Relaxed structures from a DFT study of Fe on Ga's site at the Ga core of the 90° Shockley partial in GaAs (F-43m)

They can include metastable forms and reference structures, such as a clean host or a free molecule. Learned potentials proposed many of the starting structures, and made any amorphous part.

The defect in the dipole's cell (As288FeGa287, charge +1, net moment 4 μB), relaxed in r2SCAN:
576
Lattice="19.6274 -19.6999 0.0151 21.968 19.6999 -0.0305 0 0 16.0337" pbc="T T T"
Ga 18.005 -12.708 0.009
As 10.982 -10.257 0.021
As 17.97 -10.248 0.007
Ga 20.29 -9.433 0.005
As 20.322 -6.975 0.008
As 27.201 -6.988 0.001
Ga 22.64 -6.154 0.004
Ga 29.504 -6.197 0.021
Ga 8.599 -6.131 0.018
As 8.514 -3.672 0.022
As 22.758 -3.693 0.003
As 29.561 -3.74 0.014
Ga 3.823 -2.868 0.01
Ga 18.178 -2.865 0
Ga 25.078 -2.864 -0.005
As 3.517 -0.409 0.026
As 35.45 2.827 0
As 7.648 2.891 -0.001
As 21.134 2.869 -0.002
As 14.364 3.005 0.008
Ga 23.468 3.706 -0.006
Ga 37.763 3.713 -0.017
Ga 16.646 3.758 0.01
As 30.602 6.101 0.03
As 16.715 6.192 0.013
As 23.58 6.161 -0.001
Ga 12.145 7.002 -0.008
Ga 19.009 6.995 0.002
Ga 25.911 6.972 0.002
Ga 32.94 6.954 -0.002
As 12.136 9.427 -0.006
As 19.027 9.442 0.004
As 25.947 9.434 -0.002
Ga 14.435 10.214 0.031
Ga 21.324 10.267 -0.005
Ga 28.273 10.254 0.009
As 21.286 12.723 -0.011
As 28.249 12.72 -0.006
Ga 16.691 13.468 -0.009
Ga 23.59 13.545 -0.014
As 23.484 16.002 -0.027
Ga 18.853 16.8 -0.024
Ga 7.947 0.425 0.081
Ga 30.586 3.617 0.085
As 14.406 12.652 0.071
Ga 31.872 -3.014 0.216
Ga 13.879 0.623 0.284
As 32.43 -0.624 0.724
Ga 11.658 0.612 1.358
As 34.727 -0.614 1.738
As 12.251 -3.584 1.872
Ga 24.314 0.425 1.933
As 10.979 2.937 1.914
As 16.992 -16.815 2.004
Ga 19.297 -15.984 2.007
As 19.176 -13.532 2.007
As 26.048 -13.499 1.989
Ga 14.474 -12.743 2.013
Ga 21.481 -12.714 2.004
As 14.467 -10.26 2.007
As 21.441 -10.259 2.006
As 28.306 -10.247 1.993
Ga 30.616 -9.498 2.007
Ga 9.817 -9.398 2.029
Ga 16.801 -9.43 2.013
Ga 23.743 -9.436 2.004
As 30.606 -7.073 2.011
As 16.836 -6.961 2.018
As 23.768 -6.983 2.006
As 9.831 -6.906 2.017
Ga 19.174 -6.15 2.013
Ga 26.071 -6.173 2.002
Ga 12.181 -6.065 1.95
As 5.028 -3.675 2.024
As 19.296 -3.689 2.017
As 26.161 -3.716 2
Ga 35.107 -3.033 2.007
Ga 21.635 -2.859 2.003
Ga 28.465 -2.931 2.014
Ga 14.688 -2.81 1.986
As 28.783 -0.474 1.95
As 21.955 -0.41 1.983
Ga 17.498 0.414 2.037
Ga 39.292 0.433 1.955
As 4.242 2.871 1.994
As 17.719 2.871 2.011
As 24.632 2.871 1.988
Ga 34.159 3.572 2.006
Ga 20.021 3.7 2.008
Ga 27.006 3.667 1.998
Ga 6.488 3.764 1.968
Ga 13.22 3.831 1.982
As 27.087 6.136 2
As 34.104 6.072 1.993
As 13.276 6.247 2.01
As 20.13 6.155 2.006
Ga 29.436 6.939 2.04
Ga 8.701 7.026 1.957
Ga 15.58 6.992 2.016
Ga 22.438 6.987 2.004
As 15.585 9.426 2.029
As 22.474 9.445 2.001
As 29.463 9.426 2.013
Ga 17.875 10.245 2.01
Ga 24.788 10.269 2
As 17.836 12.692 2.007
As 24.763 12.73 1.994
Ga 20.121 13.527 1.995
Ga 27.08 13.563 2
As 20.011 15.98 1.98
Ga 22.292 16.818 1.974
As 21.987 19.277 1.956
Ga 32.891 -6.298 2.117
Ga 7.347 -2.802 2.06
As 15.21 -0.399 2.065
Ga 4.654 0.425 2.052
As 31.709 2.771 2.137
As 32.855 -3.867 2.241
As 7.029 -0.346 2.19
Ga 31.03 0.397 2.453
As 11.771 -0.372 3.656
Ga 11.188 -2.76 3.921
As 38.092 -0.426 3.903
Ga 27.634 0.404 3.905
Ga 35.704 0.417 3.873
Ga 9.856 3.816 3.932
As 9.849 6.244 3.946
As 20.442 -16.824 4.012
Ga 22.73 -15.991 4.015
As 15.681 -13.54 4.013
As 22.62 -13.543 4.011
Ga 18.004 -12.716 4.011
Ga 24.908 -12.717 4.008
As 10.983 -10.268 4.025
As 17.972 -10.256 4.013
As 24.865 -10.273 4.009
Ga 27.158 -9.47 4.001
Ga 13.306 -9.394 4.007
Ga 20.292 -9.439 4.011
As 20.323 -6.98 4.013
As 27.156 -7.039 4.008
As 13.326 -6.905 3.989
Ga 29.465 -6.329 4.014
Ga 22.638 -6.156 4.01
Ga 15.681 -6.111 4.024
Ga 8.673 -6.012 4.024
As 29.457 -3.915 4.003
As 36.241 -3.764 4.03
As 22.751 -3.698 4.007
As 15.777 -3.644 4.037
As 8.701 -3.502 4.026
Ga 3.783 -2.882 4.012
Ga 25.067 -2.876 4.001
Ga 18.159 -2.849 4.024
As 3.442 -0.427 3.997
As 25.331 -0.422 3.978
Ga 1.128 0.422 3.982
Ga 20.866 0.421 4.027
As 28.145 2.826 4.026
As 14.292 2.874 3.965
As 21.154 2.871 4.007
As 35.424 2.858 3.993
As 7.576 3.003 3.986
Ga 16.586 3.689 4.007
Ga 23.485 3.702 3.998
Ga 37.763 3.701 3.973
As 16.685 6.143 4.016
As 23.596 6.163 4.002
Ga 32.942 6.939 4.007
Ga 12.14 7.027 4.008
Ga 18.984 6.964 4.009
Ga 25.926 6.985 4.002
As 19.013 9.415 4.008
As 12.131 9.452 4.013
As 25.97 9.454 4
Ga 14.442 10.2 4.041
Ga 21.31 10.25 4.005
Ga 28.301 10.294 4.008
As 21.273 12.706 3.999
As 28.307 12.779 3.997
Ga 16.691 13.485 4.018
Ga 23.574 13.529 3.994
As 23.456 15.984 3.982
Ga 18.856 16.82 3.976
As 18.518 -0.407 4.082
Ga 14.064 0.403 4.054
Ga 30.568 3.608 4.132
As 30.596 6.094 4.072
As 14.425 12.628 4.08
Ga 31.667 -3.041 4.244
Ga 8.07 0.614 4.263
As 31.149 -0.637 4.772
Ga 10.303 0.609 5.302
As 28.844 -0.622 5.763
As 34.783 -0.479 5.921
Ga 39.256 0.421 5.923
As 10.945 2.925 5.902
As 16.966 -16.823 6.014
Ga 19.278 -15.994 6.017
As 19.165 -13.539 6.02
As 26.046 -13.502 6.023
Ga 14.512 -12.701 6.019
Ga 21.472 -12.722 6.019
As 21.432 -10.267 6.019
As 28.309 -10.251 6.003
As 14.486 -10.233 6.01
Ga 30.61 -9.476 6.031
Ga 9.818 -9.403 6.027
Ga 16.817 -9.421 6.018
Ga 23.734 -9.447 6.015
As 16.85 -6.959 6.018
As 23.754 -6.996 6.017
As 30.604 -7.048 6.04
As 9.829 -6.911 6.024
Ga 26.057 -6.203 6.016
Ga 12.173 -6.06 6.01
Ga 19.184 -6.149 6.019
As 26.122 -3.756 6.014
As 4.998 -3.708 6.007
As 19.306 -3.693 6.021
As 12.228 -3.572 6.01
Ga 28.421 -3.026 5.988
Ga 21.644 -2.864 6.016
Ga 35.082 -2.942 6.016
Ga 7.301 -2.821 6
As 21.963 -0.416 6.034
Ga 4.467 0.415 6.031
Ga 24.288 0.436 6.006
As 4.235 2.876 6.005
As 17.697 2.866 6.016
As 24.613 2.88 6.013
Ga 13.234 3.722 5.971
Ga 20.014 3.688 6.008
Ga 26.972 3.695 6.003
Ga 34.24 3.689 6.035
Ga 6.494 3.761 6.01
As 20.124 6.147 6.012
As 13.26 6.169 5.993
As 27.075 6.156 6.014
As 34.158 6.15 6.009
Ga 8.706 7.014 5.962
Ga 15.558 6.964 6.02
Ga 22.435 6.974 6.006
Ga 29.42 6.966 6.048
As 15.576 9.405 6.041
As 22.469 9.432 6.007
As 29.457 9.443 6.02
Ga 17.871 10.223 6.013
Ga 24.784 10.252 6.003
As 17.841 12.668 6.01
As 24.751 12.711 5.996
Ga 20.118 13.529 6.001
Ga 27.065 13.538 5.992
As 20.007 15.987 5.986
Ga 22.288 16.824 5.984
As 21.982 19.285 5.956
Ga 32.9 -6.287 6.093
Ga 14.637 -2.786 6.062
As 6.742 -0.41 6.053
Ga 17.324 0.422 6.079
As 32.868 -3.853 6.172
As 14.934 -0.336 6.2
As 31.911 2.824 6.15
Ga 32.554 0.443 6.456
As 10.174 -0.404 7.585
Ga 10.812 -2.784 7.91
As 25.496 -0.422 7.943
Ga 27.891 0.417 7.899
Ga 35.935 0.391 7.879
Ga 9.869 3.792 7.906
As 20.44 -16.825 8.024
Ga 22.731 -15.995 8.021
As 15.683 -13.531 8.026
As 22.629 -13.54 8.024
Ga 18.004 -12.708 8.027
Ga 24.914 -12.689 8.022
As 10.982 -10.258 8.035
As 17.97 -10.248 8.026
As 24.883 -10.244 8.022
Ga 13.312 -9.414 8.018
Ga 20.29 -9.433 8.024
Ga 27.185 -9.438 8.011
As 20.322 -6.975 8.027
As 27.202 -6.991 8.02
As 13.348 -6.937 8
Ga 22.64 -6.154 8.023
Ga 29.504 -6.198 8.037
Ga 8.594 -6.133 8.027
Ga 15.697 -6.135 8.026
As 36.23 -3.792 8.004
As 8.504 -3.675 8.016
As 15.813 -3.675 8.031
As 22.759 -3.693 8.023
As 29.561 -3.741 8.03
Ga 3.808 -2.875 8.02
Ga 18.175 -2.865 8.03
Ga 25.078 -2.864 8.014
As 38.233 -0.436 7.962
Ga 1.11 0.417 8.03
Ga 7.901 0.397 8.019
Ga 20.819 0.421 8.021
As 35.45 2.826 8.018
As 7.638 2.874 7.979
As 21.13 2.868 8.021
As 28.183 2.855 7.984
As 14.363 3.005 8.008
Ga 23.465 3.704 8.015
Ga 37.762 3.712 8.002
Ga 16.645 3.755 8.018
As 30.602 6.101 8.046
As 9.843 6.219 7.958
As 16.712 6.189 8.024
As 23.578 6.159 8.017
Ga 12.141 6.992 7.99
Ga 19.006 6.992 8.016
Ga 25.909 6.97 8.019
Ga 32.941 6.953 8.014
As 12.135 9.42 8.004
As 19.024 9.438 8.02
As 25.945 9.431 8.014
Ga 14.432 10.211 8.044
Ga 21.321 10.263 8.01
Ga 28.271 10.251 8.025
As 21.281 12.718 8.006
As 28.245 12.715 8.005
Ga 16.69 13.466 8.008
Ga 23.583 13.539 8.001
As 23.473 15.995 7.989
Ga 18.852 16.8 7.995
As 3.455 -0.421 8.075
As 18.482 -0.418 8.054
Ga 30.587 3.616 8.101
As 14.405 12.649 8.086
Ga 31.873 -3.014 8.232
Ga 13.889 0.624 8.267
As 32.432 -0.625 8.739
Ga 11.613 0.652 9.207
As 34.727 -0.616 9.756
As 12.211 -3.551 9.893
As 10.986 2.959 9.883
As 16.99 -16.815 10.026
Ga 19.294 -15.983 10.029
As 19.175 -13.532 10.028
As 26.061 -13.525 10.012
Ga 14.473 -12.744 10.032
Ga 21.479 -12.713 10.024
As 14.466 -10.261 10.027
As 21.442 -10.26 10.025
As 28.311 -10.262 10.011
Ga 30.617 -9.504 10.019
Ga 9.817 -9.403 10.042
Ga 16.801 -9.432 10.032
Ga 23.744 -9.436 10.026
As 30.606 -7.078 10.026
As 16.837 -6.963 10.04
As 23.769 -6.984 10.025
As 9.826 -6.912 10.026
Ga 19.175 -6.152 10.033
Ga 26.073 -6.175 10.02
Ga 12.168 -6.046 9.972
As 5.018 -3.685 10.032
As 19.297 -3.692 10.04
As 26.164 -3.718 10.017
Ga 35.107 -3.035 10.024
Ga 21.636 -2.86 10.024
Ga 28.468 -2.933 10.031
Ga 14.652 -2.808 10.015
As 28.787 -0.476 9.966
As 21.956 -0.412 10.009
Ga 24.315 0.425 9.953
Ga 39.28 0.432 9.985
As 4.257 2.872 10.012
As 17.696 2.869 10.032
As 24.631 2.87 10.007
Ga 34.158 3.572 10.023
Ga 6.52 3.73 9.968
Ga 20.008 3.695 10.028
Ga 27.006 3.667 10.015
Ga 13.223 3.847 9.975
As 27.086 6.135 10.017
As 34.103 6.072 10.01
As 20.122 6.15 10.023
As 13.275 6.259 10.016
Ga 8.713 7.006 9.967
Ga 15.582 6.995 10.028
Ga 22.431 6.983 10.021
As 15.585 9.428 10.044
As 22.469 9.441 10.018
As 29.461 9.424 10.029
Ga 17.875 10.245 10.026
Ga 24.784 10.263 10.016
As 17.835 12.691 10.024
As 24.758 12.724 10.009
Ga 20.12 13.525 10.012
Ga 27.076 13.552 10.011
As 20.009 15.978 9.999
Ga 22.29 16.815 9.994
As 21.971 19.273 9.997
Ga 32.891 -6.3 10.133
Ga 7.34 -2.838 10.057
As 15.09 -0.384 10.137
Ga 4.636 0.426 10.066
Ga 17.42 0.417 10.087
Ga 29.435 6.937 10.056
As 7.035 -0.377 10.154
As 31.709 2.771 10.154
As 32.854 -3.869 10.257
Ga 31.032 0.397 10.469
As 11.414 -0.305 11.576
Ga 11.093 -2.758 11.942
As 38.082 -0.428 11.927
Ga 27.64 0.404 11.92
Ga 35.697 0.416 11.893
Ga 9.928 3.801 11.939
As 20.454 -16.823 12.029
Ga 22.744 -15.99 12.03
As 15.679 -13.542 12.03
As 22.626 -13.543 12.028
Ga 18.002 -12.717 12.029
Ga 24.918 -12.727 12.023
As 10.981 -10.267 12.042
As 17.972 -10.258 12.03
As 24.871 -10.281 12.025
Ga 27.163 -9.477 12.016
Ga 13.302 -9.39 12.022
Ga 20.291 -9.441 12.029
As 20.326 -6.984 12.03
As 27.159 -7.045 12.024
As 13.319 -6.898 12.003
Ga 29.467 -6.333 12.03
Ga 22.64 -6.156 12.026
Ga 8.661 -6.052 12.037
Ga 15.676 -6.109 12.041
As 29.458 -3.918 12.019
As 36.24 -3.765 12.048
As 22.756 -3.701 12.023
As 8.663 -3.551 12.034
Ga 3.795 -2.888 12.03
Ga 18.149 -2.851 12.04
Ga 25.07 -2.877 12.017
As 3.466 -0.432 12.024
As 25.339 -0.424 11.992
Ga 1.141 0.424 12.007
Ga 20.85 0.42 12.043
As 28.146 2.826 12.042
As 14.25 2.907 11.988
As 21.145 2.869 12.025
As 35.421 2.858 12.011
As 7.655 2.981 12.002
Ga 16.57 3.69 12.029
Ga 23.48 3.7 12.015
Ga 37.759 3.701 11.992
As 16.676 6.144 12.034
As 9.866 6.231 11.966
As 23.591 6.16 12.019
Ga 32.941 6.939 12.023
Ga 12.149 7.033 12.022
Ga 18.979 6.962 12.026
Ga 25.922 6.98 12.019
As 19.012 9.415 12.025
As 25.965 9.449 12.017
As 12.133 9.456 12.028
Ga 21.31 10.25 12.022
Ga 28.295 10.283 12.025
As 21.275 12.706 12.016
As 28.295 12.765 12.012
Ga 16.691 13.485 12.036
Ga 23.576 13.529 12.011
As 23.463 15.984 12
Ga 18.855 16.819 11.995
As 15.764 -3.642 12.054
As 18.491 -0.407 12.101
Ga 13.858 0.464 12.095
Ga 30.569 3.609 12.149
As 30.596 6.094 12.089
Ga 14.444 10.202 12.057
As 14.425 12.629 12.097
Ga 8.121 0.585 12.166
Ga 31.667 -3.042 12.261
As 31.15 -0.638 12.788
Fe 10.489 0.624 13.539
As 28.846 -0.623 13.779
As 34.778 -0.479 13.94
Ga 39.258 0.423 13.939
As 16.969 -16.822 14.028
Ga 19.281 -15.994 14.031
As 19.166 -13.54 14.036
As 26.064 -13.52 14.032
Ga 14.51 -12.702 14.034
Ga 21.473 -12.722 14.034
As 21.433 -10.268 14.035
As 28.313 -10.258 14.02
As 14.485 -10.234 14.022
Ga 9.817 -9.406 14.047
Ga 16.816 -9.423 14.032
Ga 23.735 -9.446 14.027
As 16.851 -6.963 14.029
As 23.755 -6.997 14.032
As 9.825 -6.915 14.044
Ga 19.185 -6.152 14.032
Ga 26.059 -6.203 14.03
Ga 12.164 -6.05 14.021
As 26.124 -3.757 14.03
As 5.014 -3.697 14.03
As 19.309 -3.697 14.029
As 12.199 -3.553 14.015
Ga 28.423 -3.027 14.004
Ga 21.646 -2.866 14.028
Ga 35.08 -2.942 14.034
Ga 7.333 -2.847 14.028
As 21.972 -0.419 14.035
Ga 4.563 0.425 14.014
Ga 24.294 0.436 14.015
As 4.262 2.877 14.014
As 10.96 2.946 13.969
As 17.682 2.866 14.034
As 24.615 2.88 14.027
Ga 6.531 3.736 14.038
Ga 20.006 3.687 14.025
Ga 26.973 3.695 14.019
Ga 13.248 3.762 14.021
As 20.12 6.147 14.029
As 13.263 6.198 14.021
As 27.075 6.155 14.03
As 34.157 6.151 14.026
Ga 8.72 7.006 13.982
Ga 15.566 6.974 14.043
Ga 22.433 6.975 14.023
As 22.47 9.435 14.024
As 29.455 9.442 14.038
Ga 17.874 10.227 14.03
Ga 24.786 10.255 14.021
As 17.843 12.672 14.027
As 24.757 12.717 14.014
Ga 20.121 13.531 14.018
Ga 27.074 13.542 14.014
As 20.012 15.989 14.003
Ga 22.295 16.824 14.002
As 21.988 19.284 13.972
Ga 30.613 -9.477 14.05
As 30.604 -7.049 14.058
Ga 32.9 -6.287 14.111
Ga 14.612 -2.776 14.069
As 6.902 -0.398 14.066
Ga 17.273 0.425 14.081
Ga 34.238 3.689 14.053
Ga 29.419 6.966 14.065
As 15.579 9.412 14.059
As 32.867 -3.854 14.19
As 14.848 -0.319 14.197
As 31.91 2.824 14.168
Ga 32.551 0.443 14.475
As 10.218 -0.406 15.727
Ga 27.891 0.417 15.915
Ga 35.934 0.392 15.894
As 20.448 -16.825 16.032
Ga 22.739 -15.997 16.034
As 15.683 -13.53 16.041
As 22.633 -13.541 16.034
Ga 24.916 -12.687 16.025
As 24.884 -10.242 16.03
Ga 13.313 -9.415 16.029
Ga 27.184 -9.435 16.023
As 13.349 -6.939 16.004
Ga 15.697 -6.135 16.033
As 36.231 -3.791 16.021
As 15.816 -3.675 16.023
Ga 10.831 -2.801 15.966
As 18.501 -0.419 16.025
As 25.496 -0.422 15.957
As 38.232 -0.436 15.974
Ga 1.15 0.419 16.023
Ga 20.832 0.422 16.014
As 28.183 2.855 16
Ga 9.881 3.81 15.982
As 9.846 6.233 15.992
